Relaxed structures: Cmcm TiSi2(010) on Pnnm In4Se3(100)

10 cells of TiSi2(010) on 2 of In4Se3(100), with [20-1] along [001]; the film is strained by +3.5% and −2.9% in the plane and −0.1% along its normal. The learned potential PET-MAD placed the film on the substrate, for up to three pairs of terminations. DFT then relaxed up to 6 Å on each side of the interface, with the rest of the substrate held and the rest of the film rigid, and the same atoms of each slab alone.

The interface (64 In, 48 Se, 80 Si and 40 Ti atoms), relaxed in r2SCAN+rVV10:
232
Lattice="8.1703 0 0 0 15.4445 0 0 0 50.4" pbc="T T F"
Se 0.017 1.39 6.935
Se 4.102 1.39 6.935
Se 3.998 6.529 7.373
Se 8.084 6.529 7.373
Se 4.065 11.855 7.427
Se 8.15 11.855 7.427
In 2.03 2.575 8.021
In 6.115 2.575 8.021
In 1.953 8.13 8.02
In 6.038 8.13 8.02
In 2.807 14.406 8.217
In 6.893 14.406 8.217
In 2.02 10.866 8.767
In 6.105 10.866 8.767
In 2.531 5.054 9.269
In 6.617 5.054 9.269
In 2.159 1.52 10.827
In 6.244 1.52 10.827
Se 0.1 3.612 11.078
Se 4.185 3.612 11.078
In 2.009 7.137 11.13
In 6.094 7.137 11.13
Se 0.01 13.979 11.187
Se 4.095 13.979 11.187
Se 4.075 8.81 11.295
Se 8.16 8.81 11.295
In 2.043 12.162 11.265
In 6.129 12.162 11.265
In 0 4.466 13.516
In 4.085 4.466 13.516
Se 2.043 1.134 13.577
Se 6.128 1.134 13.577
Se 2.043 6.223 13.639
Se 6.128 6.223 13.639
In 0 14.908 13.727
In 4.085 14.908 13.727
Se 2.043 11.251 13.784
Se 6.128 11.251 13.784
In 0 8.864 14.201
In 4.085 8.864 14.201
In 0 12.554 15.19
In 4.085 12.554 15.19
In 0 2.89 15.822
In 4.085 2.89 15.822
In 0 6.58 16.81
In 4.085 6.58 16.81
Se 2.043 4.193 17.227
Se 6.128 4.193 17.227
In 0 0.536 17.285
In 4.085 0.536 17.285
Se 2.043 9.221 17.372
Se 6.128 9.221 17.372
Se 2.043 14.31 17.434
Se 6.128 14.31 17.434
In 0 10.978 17.495
In 4.085 10.978 17.495
In 2.043 3.256 19.702
In 6.128 3.256 19.702
Se 0 1.499 19.825
Se 4.085 1.499 19.825
Se 0 6.588 19.763
Se 4.085 6.588 19.763
In 2.043 8.259 19.913
In 6.128 8.259 19.913
Se 0 11.915 19.971
Se 4.085 11.915 19.971
In 2.043 14.302 20.387
In 6.128 14.302 20.387
In 2.043 10.613 21.376
In 6.128 10.613 21.376
In 2.043 4.832 22.008
In 6.128 4.832 22.008
In 2.043 1.142 22.996
In 6.128 1.142 22.996
Se 0 3.529 23.413
Se 4.085 3.529 23.413
In 2.043 7.186 23.471
In 6.128 7.186 23.471
Se 0 8.857 23.62
Se 4.085 8.857 23.62
Se 0 13.946 23.558
Se 4.085 13.946 23.558
In 2.043 12.189 23.682
In 6.128 12.189 23.682
In 0.026 4.546 25.839
Se 2 1.219 25.995
Se 6.148 1.193 25.958
In 4.119 4.318 25.991
Se 6.12 6.232 26.025
Se 2.087 6.277 26.022
Se 1.993 11.082 26.047
Se 6.084 11.183 26.14
In 8.164 14.921 26.114
In 4.07 15.023 26.083
In 0.027 8.631 26.601
In 4.093 8.739 26.599
In 3.983 12.53 27.236
In 8.142 12.462 27.428
In 0.216 3.075 28.182
In 4.299 3.015 28.596
Se 2.239 4.548 29.537
Se 5.921 14.244 29.462
In 3.949 6.756 29.616
In 7.036 7.653 29.551
In 7.659 0.901 29.83
In 3.824 0.427 29.888
Se 6.401 4.294 29.918
Se 2.109 8.723 29.931
In 0.656 11.32 29.876
In 3.745 11.914 29.894
Se 5.821 10.184 30.007
Se 1.571 14.331 29.98
Ti 3.955 9.426 31.946
Ti 5.66 6.212 31.984
Ti 0.76 7.895 32.043
Ti 5.535 14.036 32.031
Ti 7.19 3.199 32.116
Ti 2.372 4.74 32.083
Ti 2.208 12.589 32.115
Ti 0.744 0.077 32.235
Ti 7.143 10.885 32.179
Ti 3.954 1.694 32.376
Si 1.509 2.43 32.473
Si 8.137 5.542 32.492
Si 3.218 7.058 32.524
Si 6.412 8.549 32.512
Si 6.401 0.897 32.56
Si 4.764 3.98 32.632
Si 1.476 10.215 32.569
Si 4.705 11.743 32.62
Si 7.909 13.215 32.577
Si 3.181 14.825 32.67
Si 0.708 3.979 34.142
Si 7.239 7.053 34.13
Si 2.338 8.617 34.118
Si 5.58 10.127 34.15
Si 3.963 5.545 34.192
Si 0.655 11.708 34.2
Si 7.174 14.786 34.209
Si 2.292 0.929 34.253
Si 5.598 2.434 34.253
Si 3.935 13.246 34.264
Ti 8.018 1.666 34.84
Ti 6.435 4.756 34.823
Ti 1.505 6.303 34.816
Ti 4.769 7.837 34.82
Ti 8.045 9.373 34.834
Ti 3.133 10.927 34.832
Ti 6.38 12.468 34.844
Ti 1.473 14.027 34.848
Ti 4.763 0.112 34.86
Ti 3.14 3.232 34.855
Si 0.666 0.124 36.823
Si 6.396 0.896 36.815
Si 3.95 1.672 36.826
Si 1.492 2.439 36.804
Si 7.225 3.213 36.817
Si 4.773 3.985 36.803
Si 2.318 4.755 36.815
Si 8.042 5.531 36.796
Si 5.598 6.294 36.81
Si 3.139 7.071 36.797
Si 0.688 7.841 36.801
Si 6.403 8.61 36.791
Si 3.949 9.383 36.812
Si 1.497 10.156 36.798
Si 7.215 10.924 36.808
Si 4.758 11.694 36.807
Si 2.303 12.479 36.818
Si 8.027 13.246 36.806
Si 5.575 14.02 36.821
Si 3.123 14.797 36.811
Ti 2.314 0.893 38.799
Ti 5.582 2.437 38.799
Ti 0.68 3.982 38.799
Ti 3.948 5.526 38.799
Ti 7.216 7.071 38.799
Ti 2.314 8.615 38.799
Ti 5.582 10.16 38.799
Ti 0.68 11.704 38.799
Ti 3.948 13.248 38.799
Ti 7.216 14.793 38.799
Si 4.765 0.12 39.397
Si 8.033 1.664 39.397
Si 3.131 3.209 39.397
Si 6.399 4.753 39.397
Si 1.497 6.298 39.397
Si 4.765 7.842 39.397
Si 8.033 9.387 39.397
Si 3.131 10.931 39.397
Si 6.399 12.476 39.397
Si 1.497 14.02 39.397
Si 0.678 0.12 41.042
Si 3.946 1.665 41.042
Si 7.214 3.209 41.042
Si 2.312 4.754 41.042
Si 5.58 6.298 41.042
Si 0.678 7.843 41.042
Si 3.946 9.387 41.042
Si 7.214 10.931 41.042
Si 2.312 12.476 41.042
Si 5.58 14.02 41.042
Ti 6.398 0.892 41.509
Ti 1.496 2.437 41.509
Ti 4.764 3.981 41.509
Ti 8.032 5.526 41.509
Ti 3.13 7.07 41.509
Ti 6.398 8.614 41.509
Ti 1.496 10.159 41.509
Ti 4.764 11.703 41.509
Ti 8.032 13.248 41.509
Ti 3.13 14.792 41.509
Si 4.765 0.118 43.536
Si 2.306 0.895 43.531
Si 8.033 1.663 43.536
Si 5.574 2.439 43.531
Si 3.131 3.207 43.536
Si 0.671 3.983 43.531
Si 6.399 4.752 43.536
Si 3.94 5.528 43.531
Si 1.497 6.296 43.536
Si 7.208 7.072 43.531
Si 4.765 7.841 43.536
Si 2.306 8.617 43.531
Si 8.033 9.385 43.536
Si 5.574 10.161 43.531
Si 3.131 10.93 43.536
Si 0.671 11.706 43.531
Si 6.399 12.474 43.536
Si 3.94 13.25 43.531
Si 1.497 14.018 43.536
Si 7.208 14.795 43.531

The strained slab of Cmcm TiSi2(010) alone (80 Si and 40 Ti atoms), relaxed in r2SCAN+rVV10:
120
Lattice="8.1703 0 0 0 15.4445 0 0 0 25.6" pbc="T T F"
Ti 0.688 0.106 7.119
Ti 3.946 1.664 7.121
Ti 7.21 3.216 7.121
Si 4.764 3.979 7.141
Ti 2.314 4.744 7.118
Ti 5.586 6.292 7.118
Ti 0.668 7.851 7.119
Ti 3.947 9.383 7.116
Ti 7.225 10.921 7.117
Ti 2.303 12.481 7.116
Ti 5.584 14.019 7.114
Si 8.034 5.527 7.25
Si 6.394 8.612 7.158
Si 1.5 10.159 7.188
Si 8.03 13.243 7.183
Si 3.135 14.791 7.15
Si 6.4 0.892 7.298
Si 1.495 2.431 7.28
Si 3.127 7.066 7.304
Si 4.764 11.701 7.315
Si 2.327 0.864 8.996
Si 5.568 2.465 8.998
Si 0.676 3.985 9.013
Si 3.96 5.491 8.997
Si 7.206 7.087 8.99
Si 2.304 8.637 9.006
Si 5.592 10.125 9.002
Si 0.679 11.701 8.983
Si 3.935 13.278 8.999
Si 7.226 14.766 9.004
Ti 4.781 0.129 9.712
Ti 8.03 1.658 9.704
Ti 3.118 3.196 9.714
Ti 6.407 4.761 9.716
Ti 1.503 6.303 9.705
Ti 4.747 7.827 9.711
Ti 8.035 9.388 9.718
Ti 3.144 10.941 9.709
Ti 6.385 12.462 9.708
Ti 1.494 14.012 9.719
Si 0.678 0.117 11.683
Si 6.4 0.89 11.673
Si 3.948 1.662 11.685
Si 1.496 2.433 11.672
Si 7.217 3.207 11.682
Si 4.765 3.979 11.672
Si 2.312 4.751 11.682
Si 8.033 5.526 11.671
Si 5.581 6.296 11.684
Si 3.129 7.067 11.674
Si 0.679 7.841 11.683
Si 6.398 8.611 11.671
Si 3.947 9.384 11.682
Si 1.497 10.159 11.67
Si 7.215 10.928 11.684
Si 4.765 11.701 11.674
Si 2.314 12.474 11.685
Si 8.032 13.244 11.67
Si 5.582 14.018 11.682
Si 3.131 14.791 11.672
Ti 2.313 0.89 13.677
Ti 5.582 2.434 13.677
Ti 0.679 3.979 13.677
Ti 3.947 5.523 13.677
Ti 7.216 7.068 13.677
Ti 2.313 8.612 13.677
Ti 5.582 10.157 13.677
Ti 0.679 11.701 13.677
Ti 3.947 13.245 13.677
Ti 7.216 14.79 13.677
Si 4.765 0.117 14.276
Si 8.033 1.661 14.276
Si 3.131 3.206 14.276
Si 6.399 4.75 14.276
Si 1.497 6.295 14.276
Si 4.765 7.839 14.276
Si 8.033 9.383 14.276
Si 3.131 10.928 14.276
Si 6.399 12.472 14.276
Si 1.497 14.017 14.276
Si 0.677 0.117 15.921
Si 3.946 1.662 15.921
Si 7.214 3.206 15.921
Si 2.312 4.75 15.921
Si 5.58 6.295 15.921
Si 0.677 7.839 15.921
Si 3.946 9.384 15.921
Si 7.214 10.928 15.921
Si 2.312 12.473 15.921
Si 5.58 14.017 15.921
Ti 6.397 0.889 16.388
Ti 1.495 2.433 16.388
Ti 4.763 3.978 16.388
Ti 8.032 5.522 16.388
Ti 3.129 7.067 16.388
Ti 6.397 8.611 16.388
Ti 1.495 10.156 16.388
Ti 4.763 11.7 16.388
Ti 8.032 13.245 16.388
Ti 3.129 14.789 16.388
Si 4.765 0.115 18.415
Si 2.305 0.891 18.41
Si 8.033 1.66 18.415
Si 5.573 2.436 18.41
Si 3.131 3.204 18.415
Si 0.671 3.98 18.41
Si 6.399 4.749 18.415
Si 3.939 5.525 18.41
Si 1.496 6.293 18.415
Si 7.207 7.069 18.41
Si 4.765 7.837 18.415
Si 2.305 8.614 18.41
Si 8.033 9.382 18.415
Si 5.573 10.158 18.41
Si 3.131 10.926 18.415
Si 0.671 11.703 18.41
Si 6.399 12.471 18.415
Si 3.939 13.247 18.41
Si 1.496 14.015 18.415
Si 7.207 14.791 18.41

The interface (64 In, 48 Se, 80 Si and 40 Ti atoms), relaxed in r2SCAN+rVV10:
232
Lattice="8.1703 0 0 0 15.4445 0 0 0 50.4" pbc="T T F"
In 4.083 2.963 6.685
In 8.168 2.963 6.685
In 0.004 6.456 7.998
In 4.09 6.456 7.998
In 4.072 0.344 8.381
In 8.157 0.344 8.381
Se 2.039 4.082 8.484
Se 6.125 4.082 8.484
Se 2.059 9.951 8.537
Se 6.144 9.951 8.537
Se 2.018 13.797 8.669
Se 6.103 13.797 8.669
In 0.016 11.685 9.084
In 4.101 11.685 9.084
Se 0.003 6.847 10.887
Se 4.088 6.847 10.887
In 2.045 8.531 10.897
In 6.13 8.531 10.897
Se 4.079 1.472 11.026
Se 8.165 1.472 11.026
In 2.037 3.255 10.973
In 6.122 3.255 10.973
Se 4.083 12.156 11.647
Se 8.168 12.156 11.647
In 2.038 14.531 11.669
In 6.124 14.531 11.669
In 2.043 10.613 12.7
In 6.128 10.613 12.7
In 2.043 4.832 13.332
In 6.128 4.832 13.332
In 2.043 1.142 14.32
In 6.128 1.142 14.32
Se 0 3.529 14.737
Se 4.085 3.529 14.737
In 2.043 7.186 14.795
In 6.128 7.186 14.795
Se 0 8.857 14.944
Se 4.085 8.857 14.944
Se 0 13.946 14.883
Se 4.085 13.946 14.883
In 2.043 12.189 15.006
In 6.128 12.189 15.006
In 0 4.466 17.212
In 4.085 4.466 17.212
Se 2.043 1.134 17.274
Se 6.128 1.134 17.274
Se 2.043 6.223 17.335
Se 6.128 6.223 17.335
In 0 14.908 17.423
In 4.085 14.908 17.423
Se 2.043 11.251 17.481
Se 6.128 11.251 17.481
In 0 8.864 17.898
In 4.085 8.864 17.898
In 0 12.554 18.886
In 4.085 12.554 18.886
In 0 2.89 19.518
In 4.085 2.89 19.518
In 0 6.58 20.506
In 4.085 6.58 20.506
Se 2.043 4.193 20.923
Se 6.128 4.193 20.923
In 0 0.536 20.981
In 4.085 0.536 20.981
Se 2.043 9.221 21.069
Se 6.128 9.221 21.069
Se 2.043 14.31 21.13
Se 6.128 14.31 21.13
In 0 10.978 21.192
In 4.085 10.978 21.192
In 2.043 3.256 23.398
In 6.128 3.256 23.398
Se 0 1.499 23.521
Se 4.085 1.499 23.521
Se 0 6.588 23.46
Se 4.085 6.588 23.46
In 2.043 8.259 23.609
In 6.128 8.259 23.609
Se 0 11.915 23.667
Se 4.085 11.915 23.667
In 2.043 14.302 24.084
In 6.128 14.302 24.084
In 2.043 10.613 25.072
In 6.128 10.613 25.072
In 2.043 4.832 25.704
In 6.128 4.832 25.704
In 2.077 1.276 26.733
In 6.186 12.856 26.729
In 6.165 1.276 27.07
Se 8.122 3.589 27.137
In 1.881 7.097 27.175
In 6.005 7.172 27.224
Se 3.888 8.756 27.213
In 2.241 12.456 27.23
Se 4.122 3.642 27.267
Se 8.103 8.815 27.324
Se 0.181 14.175 27.509
Se 4.154 14.3 27.833
Se 5.882 10.944 28.598
Se 1.798 6.191 29.729
Se 2.273 11.46 29.724
In 7.803 4.228 29.793
In 4.271 4.434 29.861
In 3.991 9.314 29.928
Se 6.45 1.183 30.129
Se 5.862 6.848 30.059
In 0.059 8.375 30.132
In 2.703 0.081 30.238
Se 1.815 2.608 30.202
In 4.938 13.025 30.195
In 8.005 14.421 30.255
In 7.773 11.321 30.351
Ti 0.043 1.975 32.177
Ti 6.451 5.132 32.196
Ti 4.963 0.45 32.298
Ti 4.912 8.143 32.314
Ti 3.201 3.483 32.361
Ti 1.588 6.647 32.36
Ti 3.226 11.335 32.371
Ti 6.563 12.863 32.471
Ti 8.158 9.701 32.571
Ti 1.633 14.341 32.583
Si 5.694 2.785 32.75
Si 5.696 10.496 32.72
Si 0.749 4.337 32.797
Si 3.974 5.836 32.802
Si 2.45 8.964 32.761
Si 2.492 1.189 32.918
Si 7.338 7.386 32.871
Si 0.835 12.043 32.91
Si 4.064 13.618 32.887
Si 7.382 15.145 32.962
Si 6.501 1.274 34.436
Si 1.604 2.792 34.421
Si 4.884 4.317 34.382
Si 3.229 7.41 34.413
Si 6.465 8.959 34.434
Si 4.894 12.015 34.428
Si 8.146 5.85 34.462
Si 1.651 10.478 34.49
Si 0.003 13.578 34.553
Si 3.279 15.133 34.556
Ti 0.795 0.485 35.115
Ti 4.072 2.014 35.097
Ti 7.34 3.556 35.073
Ti 2.437 5.09 35.081
Ti 5.678 6.626 35.079
Ti 0.78 8.168 35.086
Ti 4.067 9.715 35.103
Ti 7.328 11.259 35.109
Ti 2.461 12.805 35.132
Ti 5.721 14.363 35.11
Si 4.896 0.461 37.082
Si 2.433 1.236 37.072
Si 8.15 2.006 37.075
Si 5.699 2.781 37.059
Si 3.242 3.552 37.071
Si 0.797 4.319 37.06
Si 6.508 5.092 37.075
Si 4.068 5.863 37.057
Si 1.61 6.638 37.067
Si 7.321 7.406 37.06
Si 4.875 8.18 37.075
Si 2.435 8.951 37.063
Si 8.151 9.719 37.073
Si 5.698 10.488 37.065
Si 3.257 11.268 37.083
Si 0.801 12.037 37.07
Si 6.521 12.804 37.082
Si 4.08 13.585 37.078
Si 1.627 14.357 37.092
Si 7.336 15.132 37.071
Ti 6.518 1.23 39.06
Ti 1.616 2.775 39.06
Ti 4.884 4.319 39.06
Ti 8.152 5.864 39.06
Ti 3.25 7.408 39.06
Ti 6.518 8.953 39.06
Ti 1.616 10.497 39.06
Ti 4.884 12.042 39.06
Ti 8.152 13.586 39.06
Ti 3.25 15.13 39.06
Si 0.799 0.457 39.659
Si 4.067 2.002 39.659
Si 7.335 3.546 39.659
Si 2.433 5.091 39.659
Si 5.701 6.635 39.659
Si 0.799 8.18 39.659
Si 4.067 9.724 39.659
Si 7.335 11.269 39.659
Si 2.433 12.813 39.659
Si 5.701 14.357 39.659
Si 4.882 0.458 41.304
Si 8.15 2.002 41.304
Si 3.248 3.547 41.304
Si 6.516 5.091 41.304
Si 1.614 6.636 41.304
Si 4.882 8.18 41.304
Si 8.15 9.724 41.304
Si 3.248 11.269 41.304
Si 6.516 12.813 41.304
Si 1.614 14.358 41.304
Ti 2.432 1.23 41.771
Ti 5.7 2.774 41.771
Ti 0.797 4.319 41.771
Ti 4.066 5.863 41.771
Ti 7.334 7.407 41.771
Ti 2.432 8.952 41.771
Ti 5.7 10.496 41.771
Ti 0.797 12.041 41.771
Ti 4.066 13.585 41.771
Ti 7.334 15.13 41.771
Si 0.799 0.456 43.798
Si 6.509 1.232 43.793
Si 4.067 2 43.798
Si 1.607 2.777 43.793
Si 7.335 3.545 43.798
Si 4.875 4.321 43.793
Si 2.433 5.089 43.798
Si 8.143 5.865 43.793
Si 5.701 6.634 43.798
Si 3.241 7.41 43.793
Si 0.799 8.178 43.798
Si 6.509 8.954 43.793
Si 4.067 9.723 43.798
Si 1.607 10.499 43.793
Si 7.335 11.267 43.798
Si 4.875 12.043 43.793
Si 2.433 12.812 43.798
Si 8.143 13.588 43.793
Si 5.701 14.356 43.798
Si 3.241 15.132 43.793

The interface (64 In, 48 Se, 80 Si and 40 Ti atoms), relaxed in r2SCAN+rVV10:
232
Lattice="8.1703 0 0 0 15.4445 0 0 0 50.4" pbc="T T F"
In 0.001 13.409 6.641
In 4.087 13.409 6.641
In 4.079 6.59 8.214
In 8.164 6.59 8.214
Se 2.028 3.209 8.436
Se 6.114 3.209 8.436
Se 2.044 14.851 8.451
Se 6.13 14.851 8.451
Se 2.03 9.062 8.635
Se 6.115 9.062 8.635
In 4.074 11.01 8.622
In 8.159 11.01 8.622
In 4.078 1.325 8.74
In 8.163 1.325 8.74
In 2.036 3.204 11.076
In 6.121 3.204 11.076
Se 4.08 6.543 11.139
Se 8.165 6.543 11.139
In 2.035 8.256 11.202
In 6.12 8.256 11.202
Se 4.084 11.859 11.273
Se 8.169 11.859 11.273
Se 4.079 1.42 11.392
Se 8.164 1.42 11.392
In 2.048 14.245 11.484
In 6.133 14.245 11.484
In 2.043 10.613 12.674
In 6.128 10.613 12.674
In 2.043 4.832 13.306
In 6.128 4.832 13.306
In 2.043 1.142 14.295
In 6.128 1.142 14.295
Se 0 3.529 14.712
Se 4.085 3.529 14.712
In 2.043 7.186 14.769
In 6.128 7.186 14.769
Se 0 8.857 14.919
Se 4.085 8.857 14.919
Se 0 13.946 14.857
Se 4.085 13.946 14.857
In 2.043 12.189 14.98
In 6.128 12.189 14.98
Se 2.043 1.134 17.248
Se 6.128 1.134 17.248
In 0 4.466 17.186
In 4.085 4.466 17.186
Se 2.043 6.223 17.31
Se 6.128 6.223 17.31
In 0 14.908 17.397
In 4.085 14.908 17.397
Se 2.043 11.251 17.455
Se 6.128 11.251 17.455
In 0 8.864 17.872
In 4.085 8.864 17.872
In 0 12.554 18.86
In 4.085 12.554 18.86
In 0 2.89 19.493
In 4.085 2.89 19.493
In 0 6.58 20.481
In 4.085 6.58 20.481
Se 2.043 4.193 20.898
Se 6.128 4.193 20.898
In 0 0.536 20.955
In 4.085 0.536 20.955
Se 2.043 9.221 21.043
Se 6.128 9.221 21.043
Se 2.043 14.31 21.105
Se 6.128 14.31 21.105
In 0 10.978 21.166
In 4.085 10.978 21.166
In 2.043 3.256 23.373
In 6.128 3.256 23.373
Se 0 6.588 23.434
Se 4.085 6.588 23.434
Se 0 1.499 23.496
Se 4.085 1.499 23.496
In 2.043 8.259 23.583
In 6.128 8.259 23.583
Se 0 11.915 23.641
Se 4.085 11.915 23.641
In 2.043 14.302 24.058
In 6.128 14.302 24.058
In 2.043 10.613 25.046
In 6.128 10.613 25.046
In 2.043 4.832 25.679
In 6.128 4.832 25.679
In 2.13 1.461 26.2
In 6.555 1.185 26.861
Se 4.086 3.608 27.168
Se 8.13 3.857 27.191
In 2.071 7.199 27.167
In 5.977 7.175 27.22
Se 8.137 8.822 27.342
In 6.372 12.046 27.332
In 2.329 12.097 27.414
Se 0.202 13.727 27.384
Se 4.411 13.767 27.42
Se 4.045 9.002 27.465
Se 2.396 0.461 28.698
Se 1.949 6.404 29.812
Se 7.07 1.045 29.916
In 3.808 4.248 29.897
In 7.959 4.754 29.922
Se 5.65 6.315 29.919
Se 6.4 11.248 29.857
In 0.151 9.02 30.019
In 0.395 14.21 30.055
In 1.347 2.397 30.162
In 4.473 9.287 30.157
Se 2.501 11.754 30.207
In 4.555 13.589 30.203
In 4.351 1.213 30.329
Ti 3.199 2.779 32.433
Ti 1.574 5.835 32.44
Ti 4.92 7.396 32.364
Ti 6.444 12.021 32.438
Ti 1.598 13.463 32.432
Ti 8.044 1.194 32.464
Ti 6.465 4.319 32.47
Ti 3.134 10.481 32.497
Ti 4.859 15.06 32.589
Si 2.354 0.392 32.707
Ti 8.107 8.906 32.708
Si 0.716 3.517 32.866
Si 4.016 5.088 32.901
Si 7.326 6.605 32.883
Si 2.391 8.143 32.908
Si 5.672 9.708 32.921
Si 0.673 11.211 32.933
Si 7.313 14.303 32.919
Si 5.663 1.999 32.953
Si 4.034 12.759 33.012
Si 1.569 1.94 34.439
Si 4.837 3.535 34.534
Si 8.102 5.053 34.525
Si 3.205 6.606 34.537
Si 3.138 14.366 34.513
Si 6.479 0.426 34.552
Si 6.46 8.13 34.555
Si 1.575 9.69 34.573
Si 4.846 11.215 34.589
Si 8.094 12.773 34.555
Ti 4.019 1.209 35.17
Ti 7.292 2.742 35.198
Ti 2.395 4.276 35.163
Ti 5.639 5.839 35.191
Ti 0.756 7.356 35.203
Ti 4.021 8.91 35.187
Ti 7.283 10.469 35.209
Ti 2.379 12.013 35.195
Ti 5.632 13.549 35.18
Ti 0.733 15.091 35.191
Si 2.374 0.421 37.147
Si 5.647 1.969 37.148
Si 8.102 1.198 37.165
Si 3.195 2.738 37.154
Si 0.747 3.51 37.15
Si 6.468 4.283 37.168
Si 4.015 5.053 37.152
Si 1.567 5.826 37.161
Si 7.28 6.597 37.157
Si 4.828 7.37 37.171
Si 2.384 8.145 37.16
Si 8.101 8.912 37.175
Si 5.65 9.682 37.166
Si 3.198 10.461 37.172
Si 0.75 11.232 37.163
Si 6.465 12.006 37.166
Si 4.007 12.781 37.158
Si 1.555 13.551 37.168
Si 7.279 14.329 37.158
Si 4.824 15.099 37.158
Ti 6.464 0.422 39.151
Ti 1.562 1.966 39.151
Ti 4.83 3.511 39.151
Ti 8.098 5.055 39.151
Ti 3.196 6.599 39.151
Ti 6.464 8.144 39.151
Ti 1.562 9.688 39.151
Ti 4.83 11.233 39.151
Ti 8.098 12.777 39.151
Ti 3.196 14.322 39.151
Si 4.013 1.193 39.75
Si 7.281 2.737 39.75
Si 2.379 4.282 39.75
Si 5.647 5.826 39.75
Si 0.745 7.371 39.75
Si 4.013 8.915 39.75
Si 7.281 10.46 39.75
Si 2.379 12.004 39.75
Si 5.647 13.549 39.75
Si 0.745 15.093 39.75
Si 8.096 1.193 41.395
Si 3.194 2.738 41.395
Si 6.462 4.282 41.395
Si 1.56 5.827 41.395
Si 4.828 7.371 41.395
Si 8.096 8.916 41.395
Si 3.194 10.46 41.395
Si 6.462 12.004 41.395
Si 1.56 13.549 41.395
Si 4.828 15.093 41.395
Ti 2.378 0.421 41.862
Ti 5.646 1.965 41.862
Ti 0.744 3.51 41.862
Ti 4.012 5.054 41.862
Ti 7.28 6.599 41.862
Ti 2.378 8.143 41.862
Ti 5.646 9.687 41.862
Ti 0.744 11.232 41.862
Ti 4.012 12.776 41.862
Ti 7.28 14.321 41.862
Si 6.455 0.423 43.884
Si 4.013 1.191 43.888
Si 1.553 1.968 43.884
Si 7.281 2.736 43.888
Si 4.821 3.512 43.884
Si 2.379 4.28 43.888
Si 8.089 5.057 43.884
Si 5.647 5.825 43.888
Si 3.187 6.601 43.884
Si 0.745 7.369 43.888
Si 6.455 8.146 43.884
Si 4.013 8.914 43.888
Si 1.553 9.69 43.884
Si 7.281 10.458 43.888
Si 4.821 11.235 43.884
Si 2.379 12.003 43.888
Si 8.089 12.779 43.884
Si 5.647 13.547 43.888
Si 3.187 14.323 43.884
Si 0.745 15.091 43.888
